Relaxed surfaces of HfNTi (P-3m1)

Miller indices refer to the conventional cell with roughly a = 3.1 Å, c = 9.8 Å. A slab's termination, or an adsorbate's site, needn't be the most stable one. Unless it was free, the lattice is the bulk crystal's, which may come from another functional.

A (0001) slab (2 Hf, 2 N and 2 Ti atoms), relaxed in RPBE:
6
Lattice="3.153 0 0 -1.5765 2.7306 0 0 0 22.3975" pbc="T T F"
Hf 0 1.82 7.538
N 0 0 8.864
Ti 1.577 0.91 9.946
Ti 0 1.82 12.452
N 0 0 13.534
Hf 1.577 0.91 14.86

A (0001) slab with CO added as an adsorbate (1 C, 6 Hf, 6 N, 1 O and 6 Ti atoms), relaxed in RPBE with the first 9 atoms held:
20
Lattice="0 5.4612 0 -4.7296 2.7306 0 0 0 22.3975" pbc="T T F"
Hf -3.153 1.82 6.288
Hf 0 1.82 6.288
Hf -1.577 4.551 6.288
N 0 0 7.614
N -1.577 2.731 7.614
N -3.153 5.461 7.614
Ti -1.577 0.91 8.696
Ti -3.153 3.641 8.696
Ti 0 3.641 8.696
Ti -4.695 4.531 11.132
Ti -3.139 1.825 11.191
Ti -1.573 4.537 11.191
N -1.518 2.697 12.276
N -4.723 2.759 12.276
N -3.175 5.442 12.276
Hf -1.553 0.916 13.633
Hf -4.723 6.348 13.633
Hf -3.201 3.669 13.739
C -4.643 4.501 14.984
O -1.08 2.444 15.258

A (0001) slab with CO added as an adsorbate (1 C, 6 Hf, 6 N, 1 O and 6 Ti atoms), relaxed in RPBE with the first 9 atoms held:
20
Lattice="0 5.4612 0 -4.7296 2.7306 0 0 0 22.3975" pbc="T T F"
Hf -3.153 1.82 6.288
Hf 0 1.82 6.288
Hf -1.577 4.551 6.288
N 0 0 7.614
N -1.577 2.731 7.614
N -3.153 5.461 7.614
Ti -1.577 0.91 8.696
Ti -3.153 3.641 8.696
Ti 0 3.641 8.696
Ti -3.153 1.869 11.222
Ti -4.701 4.531 11.196
Ti -1.605 4.531 11.196
N -3.153 5.482 12.212
N -4.716 2.724 12.29
N -1.59 2.724 12.29
Hf -0.001 3.624 13.599
Hf -1.576 6.355 13.599
Hf -3.153 3.75 13.816
C -3.153 5.467 15.033
O -3.153 6.865 15.147
